Relaxed structures from a DFT study of the Si vacancy at the Si core of the Frank partial of vacancy type in SiC (P63mc)

They can include metastable forms and reference structures, such as a clean host or a free molecule. Learned potentials proposed many of the starting structures, and made any amorphous part.

The defect in the perfect supercell (C384Si383, charge -2, net moment 2 μB), relaxed in r2SCAN:
767
Lattice="15.992 -20.1532 0 15.992 20.1532 0 0 0 12.3107" pbc="T T T"
Si 17.762 -17.645 0.008
C 17.768 -15.737 0
Si 15.991 -15.121 0
C 10.661 -13.226 0
C 15.992 -13.225 0
C 21.324 -13.226 0
Si 14.216 -12.597 0.001
Si 19.545 -12.599 0.001
C 8.885 -10.702 0
C 14.216 -10.7 0
C 19.547 -10.701 0
Si 10.661 -10.077 0
Si 15.993 -10.079 0.001
Si 21.324 -10.079 0
C 10.662 -8.189 0
C 15.993 -8.188 0
C 21.324 -8.189 0
Si 7.106 -7.556 0
Si 12.438 -7.558 0
Si 17.77 -7.559 0
Si 23.102 -7.558 0
C 12.44 -5.663 0
C 17.77 -5.663 0
C 23.1 -5.663 0.001
Si 5.326 -5.033 0.009
Si 10.66 -5.039 0
Si 15.993 -5.04 0
Si 21.325 -5.04 0.001
Si 26.66 -5.036 0.001
C 10.664 -3.151 0
C 15.993 -3.151 0
C 21.322 -3.151 0.001
C 26.65 -3.149 0
Si 3.519 -2.539 0.044
Si 8.881 -2.522 0
Si 14.215 -2.52 0
Si 19.547 -2.52 0
Si 24.88 -2.519 0
C 3.548 -0.632 0.003
C 8.884 -0.626 0
C 14.215 -0.626 0
C 19.545 -0.626 0
C 24.874 -0.624 0
Si 0.016 -0.02 0.041
Si 5.311 -0.013 0.004
Si 10.656 -0.003 0.001
Si 15.991 -0.002 0
Si 21.324 -0.002 0
Si 26.657 -0.002 0.001
C 5.33 1.886 0.001
C 10.661 1.886 0
C 15.992 1.886 0
C 21.322 1.887 0
C 26.652 1.889 0
Si 7.1 2.513 0.001
Si 12.435 2.517 0
Si 17.768 2.518 0
Si 23.101 2.518 0.001
Si 28.436 2.517 0.001
C 7.108 4.412 0
C 12.438 4.412 0
C 17.769 4.411 0
C 23.099 4.412 0
C 28.43 4.416 0
Si 5.329 5.034 0.002
Si 10.66 5.035 0
Si 15.992 5.037 0
Si 21.324 5.037 0
Si 26.656 5.036 0
C 10.662 6.925 0
C 15.992 6.923 0
C 21.323 6.923 0
Si 8.884 7.556 0
Si 14.216 7.557 0
Si 19.546 7.557 0
Si 24.877 7.557 0
C 14.216 9.449 0
C 19.547 9.447 0
C 8.886 9.451 0
Si 10.664 10.077 0
Si 15.995 10.078 0.001
C 10.663 11.964 0
C 15.995 11.959 0
Si 12.444 12.599 0.001
Si 17.775 12.602 0.003
C 12.441 14.491 0.001
C 17.776 14.48 0.002
Si 16.01 15.122 0.012
Si 14.225 17.649 0.013
Si 15.113 -17.642 1.539
C 15.102 -15.735 1.539
Si 13.33 -15.118 1.539
Si 18.656 -15.122 1.539
C 13.326 -13.225 1.539
C 18.658 -13.226 1.539
Si 11.551 -12.596 1.539
Si 16.881 -12.599 1.539
C 11.55 -10.701 1.539
C 16.881 -10.7 1.539
C 22.212 -10.701 1.539
Si 7.995 -10.077 1.539
Si 13.327 -10.078 1.539
Si 18.658 -10.079 1.539
C 7.997 -8.191 1.539
C 13.328 -8.188 1.539
C 18.659 -8.188 1.539
C 23.99 -8.189 1.539
Si 9.771 -7.557 1.539
Si 15.104 -7.558 1.539
Si 20.436 -7.559 1.539
Si 25.769 -7.556 1.539
C 9.776 -5.664 1.539
C 15.105 -5.663 1.539
C 20.435 -5.663 1.539
C 25.766 -5.662 1.539
Si 7.993 -5.039 1.539
Si 13.326 -5.04 1.539
Si 18.659 -5.04 1.539
Si 23.992 -5.039 1.539
C 2.778 -3.212 1.539
C 8 -3.152 1.539
C 13.328 -3.151 1.539
C 18.658 -3.151 1.539
C 23.987 -3.15 1.539
C 29.313 -3.147 1.539
Si 6.206 -2.528 1.539
Si 11.548 -2.521 1.539
Si 16.881 -2.52 1.539
Si 22.213 -2.52 1.539
Si 27.548 -2.517 1.539
C 6.217 -0.628 1.539
C 11.55 -0.626 1.539
C 16.88 -0.626 1.539
C 22.21 -0.625 1.539
C 27.538 -0.622 1.539
C 0.861 -0.503 1.54
Si 2.606 -0.042 1.539
Si 7.985 -0.006 1.539
Si 13.324 -0.002 1.539
Si 18.657 -0.002 1.539
Si 23.99 -0.002 1.539
Si 29.328 -0.001 1.539
C 2.674 1.893 1.539
C 7.995 1.886 1.539
C 13.326 1.886 1.539
C 18.657 1.886 1.539
C 23.987 1.888 1.539
C 29.317 1.893 1.539
Si 4.432 2.513 1.539
Si 9.768 2.515 1.539
Si 15.102 2.518 1.539
Si 20.435 2.518 1.539
Si 25.768 2.518 1.539
C 4.446 4.418 1.539
C 9.773 4.412 1.539
C 15.103 4.412 1.539
C 20.434 4.412 1.539
C 25.765 4.414 1.539
Si 7.993 5.034 1.539
Si 13.326 5.037 1.539
Si 18.658 5.037 1.539
Si 23.99 5.036 1.539
C 7.996 6.925 1.539
C 13.327 6.924 1.539
C 18.658 6.922 1.539
C 23.988 6.924 1.539
Si 6.218 7.555 1.539
Si 11.55 7.557 1.539
Si 16.881 7.557 1.539
Si 22.212 7.557 1.539
C 16.882 9.447 1.539
C 22.212 9.448 1.539
C 11.551 9.45 1.539
Si 7.997 10.075 1.539
Si 13.329 10.078 1.539
Si 18.659 10.078 1.539
C 13.329 11.962 1.539
C 18.663 11.956 1.539
Si 15.11 12.6 1.539
Si 20.442 12.594 1.539
C 15.107 14.485 1.539
C 20.449 14.459 1.539
Si 13.339 15.123 1.539
Si 18.662 15.157 1.539
Si 3.519 -2.539 3.034
Si 0.016 -0.019 3.038
C 15.979 -18.247 3.096
Si 17.762 -17.645 3.071
C 17.768 -15.737 3.079
Si 15.991 -15.121 3.079
C 10.661 -13.226 3.078
C 15.992 -13.225 3.079
C 21.324 -13.226 3.079
Si 14.216 -12.597 3.078
Si 19.545 -12.599 3.078
C 8.885 -10.702 3.078
C 14.216 -10.7 3.078
C 19.547 -10.701 3.078
Si 10.661 -10.077 3.078
Si 15.993 -10.079 3.078
Si 21.324 -10.079 3.078
C 10.662 -8.189 3.078
C 15.993 -8.188 3.078
C 21.324 -8.189 3.078
Si 7.106 -7.556 3.078
Si 12.438 -7.558 3.078
Si 17.77 -7.559 3.078
Si 23.102 -7.558 3.078
C 7.112 -5.665 3.08
C 12.44 -5.663 3.078
C 17.77 -5.663 3.078
C 23.1 -5.663 3.078
Si 5.326 -5.033 3.069
Si 10.66 -5.039 3.078
Si 15.993 -5.04 3.078
Si 21.325 -5.04 3.078
Si 26.66 -5.036 3.078
C 10.664 -3.151 3.078
C 15.993 -3.151 3.078
C 21.322 -3.151 3.078
C 5.344 -3.149 3.09
C 26.65 -3.149 3.078
Si 8.881 -2.522 3.078
Si 14.215 -2.52 3.078
Si 19.547 -2.52 3.078
Si 24.88 -2.519 3.078
C 3.548 -0.632 3.075
C 8.884 -0.626 3.078
C 14.215 -0.626 3.078
C 19.545 -0.626 3.078
C 24.874 -0.624 3.079
C 30.198 -0.616 3.08
Si 5.311 -0.013 3.074
Si 10.656 -0.003 3.078
Si 15.991 -0.002 3.078
Si 21.324 -0.002 3.078
Si 26.657 -0.002 3.078
C 5.33 1.886 3.078
C 10.661 1.886 3.078
C 15.992 1.886 3.078
C 21.322 1.887 3.078
C 26.652 1.889 3.079
Si 7.1 2.513 3.078
Si 12.435 2.517 3.078
Si 17.768 2.518 3.078
Si 23.101 2.518 3.078
Si 28.436 2.518 3.078
C 7.108 4.412 3.078
C 12.438 4.412 3.078
C 17.769 4.411 3.078
C 23.099 4.412 3.078
C 28.43 4.416 3.079
Si 5.329 5.034 3.077
Si 10.66 5.035 3.078
Si 15.992 5.037 3.078
Si 21.324 5.037 3.078
Si 26.656 5.036 3.078
C 10.662 6.925 3.078
C 15.992 6.923 3.078
C 21.323 6.923 3.078
Si 8.884 7.556 3.078
Si 14.216 7.557 3.078
Si 19.546 7.557 3.078
Si 24.877 7.557 3.078
C 14.216 9.449 3.078
C 19.547 9.447 3.078
C 8.886 9.451 3.078
Si 10.664 10.077 3.078
Si 15.995 10.078 3.077
Si 21.324 10.075 3.079
C 10.663 11.964 3.078
C 15.995 11.959 3.078
C 21.327 11.954 3.081
Si 12.444 12.599 3.078
Si 17.775 12.602 3.075
C 12.441 14.491 3.077
C 17.776 14.48 3.076
Si 16.01 15.122 3.066
Si 14.225 17.649 3.066
C 15.904 16.943 3.225
Si 15.105 -17.63 4.617
C 15.099 -15.729 4.623
Si 13.327 -15.115 4.619
Si 18.655 -15.121 4.615
C 13.325 -13.223 4.617
C 18.658 -13.226 4.617
Si 11.55 -12.595 4.617
Si 16.881 -12.598 4.617
C 11.55 -10.7 4.617
C 16.882 -10.7 4.617
C 22.212 -10.701 4.617
Si 7.996 -10.077 4.617
Si 13.327 -10.078 4.617
Si 18.658 -10.079 4.617
C 7.998 -8.191 4.617
C 13.328 -8.188 4.617
C 18.659 -8.188 4.617
C 23.99 -8.189 4.617
Si 9.772 -7.557 4.617
Si 15.104 -7.558 4.617
Si 20.436 -7.558 4.617
Si 25.769 -7.556 4.617
C 9.776 -5.664 4.618
C 15.105 -5.663 4.617
C 20.435 -5.663 4.617
C 25.766 -5.663 4.617
Si 7.995 -5.037 4.616
Si 13.327 -5.04 4.617
Si 18.659 -5.04 4.617
Si 23.992 -5.039 4.617
C 2.67 -3.152 4.617
C 8.005 -3.151 4.621
C 13.329 -3.151 4.617
C 18.658 -3.151 4.617
C 23.987 -3.15 4.617
C 29.306 -3.146 4.619
Si 6.218 -2.523 4.613
Si 11.549 -2.521 4.617
Si 16.881 -2.52 4.617
Si 22.213 -2.52 4.617
Si 27.543 -2.518 4.619
C 0.886 -0.618 4.616
C 6.219 -0.625 4.616
C 11.55 -0.625 4.617
C 16.88 -0.626 4.617
C 22.21 -0.625 4.617
C 27.538 -0.622 4.619
Si 2.661 -0.011 4.603
Si 7.989 -0.005 4.616
Si 13.325 -0.002 4.617
Si 18.657 -0.002 4.617
Si 23.99 -0.002 4.617
Si 29.325 -0.001 4.612
C 2.664 1.888 4.616
C 7.996 1.887 4.617
C 13.327 1.886 4.617
C 18.657 1.886 4.617
C 23.987 1.888 4.617
C 29.315 1.893 4.62
Si 4.436 2.512 4.613
Si 9.769 2.516 4.617
Si 15.102 2.518 4.617
Si 20.435 2.518 4.617
Si 25.767 2.518 4.617
C 4.442 4.414 4.616
C 9.773 4.413 4.617
C 15.103 4.412 4.617
C 20.434 4.412 4.617
C 25.764 4.414 4.617
Si 7.994 5.034 4.616
Si 13.326 5.037 4.617
Si 18.658 5.037 4.617
Si 23.99 5.036 4.617
C 7.997 6.925 4.617
C 13.327 6.924 4.617
C 18.658 6.923 4.617
C 23.988 6.924 4.617
Si 6.219 7.556 4.617
Si 11.55 7.557 4.617
Si 16.881 7.558 4.617
Si 22.212 7.556 4.617
C 11.55 9.45 4.617
C 16.882 9.448 4.617
C 22.213 9.447 4.618
Si 7.998 10.075 4.617
Si 13.328 10.077 4.616
Si 18.659 10.078 4.617
C 13.327 11.96 4.617
C 18.66 11.959 4.617
Si 15.107 12.596 4.617
Si 20.434 12.599 4.615
C 15.104 14.477 4.62
C 20.436 14.488 4.616
Si 13.336 15.121 4.615
Si 18.654 15.122 4.608
Si 16.893 17.645 4.598
Si 3.551 -2.521 6.147
Si 0.006 -0.003 6.147
C 15.989 -18.261 6.157
Si 17.767 -17.64 6.152
C 17.768 -15.738 6.156
Si 15.991 -15.116 6.156
C 10.661 -13.226 6.156
C 15.993 -13.223 6.157
C 21.323 -13.227 6.156
Si 14.216 -12.596 6.156
Si 19.545 -12.598 6.155
C 8.885 -10.702 6.156
C 14.216 -10.699 6.156
C 19.547 -10.701 6.156
Si 10.661 -10.077 6.156
Si 15.993 -10.078 6.156
Si 21.324 -10.079 6.156
C 10.663 -8.189 6.156
C 15.993 -8.188 6.156
C 21.324 -8.189 6.156
Si 7.107 -7.556 6.155
Si 12.438 -7.558 6.156
Si 17.77 -7.558 6.156
Si 23.102 -7.558 6.156
C 7.11 -5.664 6.156
C 12.441 -5.663 6.156
C 17.77 -5.663 6.156
C 23.1 -5.663 6.155
Si 5.327 -5.036 6.152
Si 10.661 -5.039 6.156
Si 15.993 -5.04 6.156
Si 21.325 -5.04 6.156
Si 26.658 -5.037 6.156
C 5.335 -3.151 6.157
C 10.666 -3.151 6.157
C 15.993 -3.151 6.155
C 21.322 -3.151 6.155
C 26.648 -3.15 6.158
Si 8.885 -2.521 6.156
Si 14.215 -2.52 6.155
Si 19.547 -2.52 6.155
Si 24.878 -2.519 6.157
C 3.553 -0.624 6.155
C 8.886 -0.625 6.156
C 14.216 -0.625 6.155
C 19.545 -0.626 6.156
C 24.874 -0.624 6.157
C 30.206 -0.622 6.155
Si 5.325 -0.006 6.153
Si 10.658 -0.003 6.155
Si 15.991 -0.002 6.155
Si 21.323 -0.002 6.156
Si 26.656 -0.001 6.156
C 5.33 1.888 6.155
C 10.662 1.887 6.156
C 15.992 1.886 6.156
C 21.322 1.887 6.156
C 26.651 1.889 6.157
Si 7.103 2.515 6.155
Si 12.436 2.518 6.156
Si 17.768 2.518 6.156
Si 23.101 2.518 6.156
Si 28.432 2.518 6.156
C 7.107 4.413 6.156
C 12.438 4.412 6.156
C 17.769 4.411 6.156
C 23.099 4.413 6.156
C 28.428 4.416 6.157
Si 5.328 5.033 6.155
Si 10.66 5.036 6.156
Si 15.992 5.037 6.155
Si 21.323 5.037 6.156
Si 26.654 5.037 6.156
C 10.662 6.925 6.156
C 15.992 6.923 6.155
C 21.323 6.923 6.156
Si 8.884 7.556 6.156
Si 14.216 7.558 6.155
Si 19.546 7.557 6.156
Si 24.877 7.557 6.156
C 14.216 9.45 6.156
C 19.547 9.449 6.156
C 8.886 9.451 6.156
Si 10.663 10.077 6.155
Si 15.995 10.077 6.156
Si 21.323 10.078 6.155
C 10.663 11.964 6.156
C 15.995 11.959 6.157
C 21.325 11.963 6.156
Si 12.443 12.599 6.155
Si 17.771 12.6 6.154
C 12.439 14.491 6.155
C 17.771 14.489 6.155
Si 15.995 15.122 6.151
C 15.997 17.007 6.161
Si 14.222 17.634 6.151
Si 15.106 -17.637 7.695
C 15.102 -15.736 7.695
Si 13.327 -15.117 7.695
Si 18.655 -15.12 7.695
C 13.327 -13.225 7.695
C 18.658 -13.226 7.695
Si 11.551 -12.596 7.695
Si 16.882 -12.596 7.695
C 11.551 -10.701 7.695
C 16.882 -10.699 7.695
C 22.212 -10.701 7.695
Si 7.996 -10.076 7.694
Si 13.327 -10.078 7.695
Si 18.659 -10.078 7.695
C 7.998 -8.19 7.694
C 13.328 -8.188 7.695
C 18.659 -8.188 7.695
C 23.989 -8.189 7.695
Si 9.772 -7.557 7.694
Si 15.104 -7.558 7.695
Si 20.436 -7.558 7.695
Si 25.768 -7.557 7.695
C 9.775 -5.663 7.694
C 15.105 -5.663 7.695
C 20.435 -5.663 7.695
C 25.765 -5.663 7.695
Si 7.994 -5.038 7.694
Si 13.327 -5.04 7.694
Si 18.659 -5.04 7.695
Si 23.991 -5.039 7.695
C 8 -3.15 7.694
C 13.33 -3.151 7.694
C 18.658 -3.151 7.695
C 23.984 -3.151 7.695
C 2.67 -3.148 7.694
C 29.319 -3.149 7.695
Si 6.215 -2.521 7.694
Si 11.551 -2.52 7.694
Si 16.881 -2.52 7.695
Si 22.212 -2.52 7.695
Si 27.546 -2.519 7.695
C 0.887 -0.621 7.695
C 6.22 -0.625 7.694
C 11.551 -0.625 7.694
C 16.88 -0.626 7.694
C 22.209 -0.625 7.695
C 27.541 -0.624 7.695
Si 2.665 -0.006 7.695
Si 7.992 -0.004 7.694
Si 13.325 -0.002 7.694
Si 18.657 -0.002 7.695
Si 23.989 -0.001 7.695
Si 29.325 -0.003 7.695
C 2.664 1.889 7.695
C 7.996 1.887 7.695
C 13.327 1.887 7.694
C 18.657 1.886 7.695
C 23.986 1.888 7.695
C 29.317 1.89 7.695
Si 4.438 2.514 7.695
Si 9.769 2.517 7.694
Si 15.102 2.518 7.695
Si 20.434 2.518 7.695
Si 25.766 2.518 7.695
C 4.442 4.414 7.695
C 9.773 4.413 7.694
C 15.103 4.412 7.694
C 20.434 4.411 7.695
C 25.763 4.414 7.695
Si 7.994 5.035 7.695
Si 13.326 5.037 7.694
Si 18.658 5.037 7.695
Si 23.989 5.037 7.695
C 7.996 6.925 7.695
C 13.327 6.924 7.694
C 18.658 6.923 7.694
C 23.988 6.925 7.695
Si 6.218 7.555 7.695
Si 11.55 7.557 7.694
Si 16.881 7.557 7.694
Si 22.211 7.557 7.694
C 16.882 9.448 7.694
C 11.551 9.451 7.694
C 22.212 9.45 7.694
Si 7.997 10.075 7.695
Si 13.329 10.078 7.694
Si 18.659 10.078 7.694
C 13.329 11.963 7.694
C 18.659 11.962 7.694
Si 15.108 12.6 7.694
Si 20.434 12.599 7.694
C 15.106 14.49 7.694
C 20.436 14.489 7.694
Si 13.333 15.118 7.695
Si 18.655 15.119 7.694
Si 16.882 17.635 7.695
C 15.989 -18.261 9.232
Si 17.767 -17.64 9.237
C 17.768 -15.738 9.233
Si 15.991 -15.116 9.233
C 10.661 -13.226 9.233
C 15.993 -13.223 9.232
C 21.323 -13.227 9.233
Si 14.216 -12.596 9.233
Si 19.545 -12.598 9.234
C 8.885 -10.702 9.233
C 14.216 -10.699 9.233
C 19.547 -10.701 9.233
Si 10.661 -10.077 9.233
Si 15.993 -10.078 9.234
Si 21.324 -10.079 9.233
C 10.663 -8.189 9.233
C 15.993 -8.188 9.233
C 21.324 -8.189 9.233
Si 7.107 -7.556 9.233
Si 12.438 -7.558 9.233
Si 17.77 -7.558 9.233
Si 23.102 -7.558 9.233
C 7.11 -5.664 9.233
C 12.441 -5.663 9.233
C 17.77 -5.663 9.233
C 23.1 -5.663 9.234
Si 5.327 -5.036 9.236
Si 10.661 -5.039 9.233
Si 15.993 -5.04 9.233
Si 21.325 -5.04 9.233
Si 26.658 -5.037 9.233
C 5.335 -3.151 9.232
C 10.666 -3.151 9.232
C 15.993 -3.151 9.233
C 21.322 -3.151 9.234
C 26.648 -3.15 9.231
Si 3.551 -2.521 9.242
Si 8.885 -2.521 9.233
Si 14.215 -2.52 9.233
Si 19.547 -2.52 9.233
Si 24.878 -2.519 9.232
C 3.553 -0.624 9.234
C 8.886 -0.625 9.233
C 14.216 -0.625 9.233
C 19.545 -0.626 9.233
C 24.874 -0.624 9.233
C 30.206 -0.622 9.234
Si 0.006 -0.003 9.242
Si 5.325 -0.006 9.236
Si 10.658 -0.003 9.233
Si 15.991 -0.002 9.233
Si 21.323 -0.002 9.233
Si 26.656 -0.001 9.233
C 5.33 1.888 9.234
C 10.662 1.887 9.233
C 15.992 1.886 9.233
C 21.322 1.887 9.233
C 26.651 1.889 9.232
Si 7.103 2.515 9.234
Si 12.436 2.517 9.233
Si 17.768 2.518 9.233
Si 23.101 2.518 9.234
Si 28.432 2.518 9.234
C 7.107 4.413 9.233
C 12.438 4.412 9.233
C 17.769 4.411 9.233
C 23.099 4.413 9.233
C 28.428 4.416 9.232
Si 5.328 5.033 9.234
Si 10.66 5.036 9.233
Si 15.992 5.037 9.233
Si 21.323 5.037 9.233
Si 26.654 5.037 9.233
C 10.662 6.925 9.233
C 15.992 6.923 9.233
C 21.323 6.923 9.233
Si 8.884 7.556 9.233
Si 14.216 7.557 9.233
Si 19.546 7.557 9.233
Si 24.877 7.557 9.233
C 14.216 9.45 9.233
C 19.547 9.449 9.233
C 8.886 9.451 9.233
Si 10.663 10.077 9.233
Si 15.995 10.077 9.233
Si 21.323 10.077 9.233
C 10.663 11.964 9.233
C 15.995 11.959 9.232
C 21.324 11.963 9.233
Si 12.443 12.599 9.234
Si 17.771 12.6 9.235
C 12.439 14.491 9.234
C 17.771 14.489 9.234
Si 15.995 15.122 9.238
C 15.997 17.007 9.228
Si 14.222 17.634 9.239
Si 15.105 -17.63 10.773
C 15.099 -15.729 10.766
Si 13.327 -15.115 10.771
Si 18.655 -15.121 10.774
C 13.325 -13.223 10.772
C 18.658 -13.226 10.772
Si 11.55 -12.595 10.772
Si 16.881 -12.598 10.773
C 11.55 -10.7 10.772
C 16.882 -10.7 10.772
C 22.212 -10.701 10.772
Si 7.996 -10.077 10.772
Si 13.327 -10.078 10.772
Si 18.658 -10.079 10.772
C 7.998 -8.191 10.771
C 13.328 -8.188 10.772
C 18.659 -8.188 10.772
C 23.99 -8.189 10.772
Si 9.772 -7.557 10.772
Si 15.104 -7.558 10.772
Si 20.436 -7.558 10.772
Si 25.769 -7.556 10.772
C 9.776 -5.664 10.771
C 15.105 -5.663 10.772
C 20.435 -5.663 10.772
C 25.766 -5.663 10.773
Si 7.994 -5.037 10.773
Si 13.327 -5.04 10.772
Si 18.659 -5.04 10.772
Si 23.992 -5.039 10.772
C 2.67 -3.152 10.772
C 8.005 -3.151 10.767
C 13.329 -3.151 10.772
C 18.658 -3.151 10.772
C 23.987 -3.15 10.772
C 29.306 -3.146 10.77
Si 6.218 -2.523 10.776
Si 11.549 -2.521 10.772
Si 16.881 -2.52 10.772
Si 22.213 -2.52 10.772
Si 27.543 -2.518 10.77
C 0.887 -0.619 10.773
C 6.219 -0.625 10.773
C 11.55 -0.625 10.772
C 16.88 -0.626 10.772
C 22.21 -0.625 10.772
C 27.538 -0.622 10.77
Si 2.661 -0.012 10.786
Si 7.989 -0.005 10.773
Si 13.325 -0.002 10.772
Si 18.657 -0.002 10.772
Si 23.99 -0.002 10.772
Si 29.325 -0.001 10.777
C 2.664 1.888 10.773
C 7.996 1.887 10.772
C 13.326 1.886 10.772
C 18.657 1.886 10.772
C 23.987 1.888 10.772
C 29.315 1.893 10.769
Si 4.436 2.512 10.776
Si 9.769 2.516 10.772
Si 15.102 2.518 10.772
Si 20.435 2.518 10.772
Si 25.767 2.518 10.773
C 4.442 4.414 10.773
C 9.773 4.413 10.772
C 15.103 4.412 10.772
C 20.434 4.412 10.772
C 25.764 4.414 10.772
Si 7.994 5.034 10.773
Si 13.326 5.037 10.772
Si 18.658 5.037 10.772
Si 23.99 5.036 10.772
C 7.997 6.925 10.772
C 13.327 6.924 10.772
C 18.658 6.923 10.772
C 23.988 6.924 10.772
Si 6.219 7.556 10.772
Si 11.55 7.557 10.772
Si 16.881 7.557 10.772
Si 22.212 7.556 10.771
C 11.55 9.45 10.772
C 16.882 9.448 10.772
C 22.213 9.447 10.771
Si 7.998 10.075 10.772
Si 13.328 10.077 10.773
Si 18.659 10.078 10.772
C 13.327 11.96 10.772
C 18.66 11.959 10.771
Si 15.107 12.596 10.771
Si 20.434 12.599 10.774
C 15.104 14.477 10.769
C 20.436 14.488 10.773
Si 13.336 15.121 10.774
Si 18.654 15.121 10.781
Si 16.893 17.645 10.791
C 15.904 16.943 12.164
C 15.979 -18.248 12.294
C 7.112 -5.665 12.309
C 5.344 -3.149 12.298
C 30.198 -0.617 12.309
Si 21.324 10.075 12.309
C 21.327 11.954 12.307
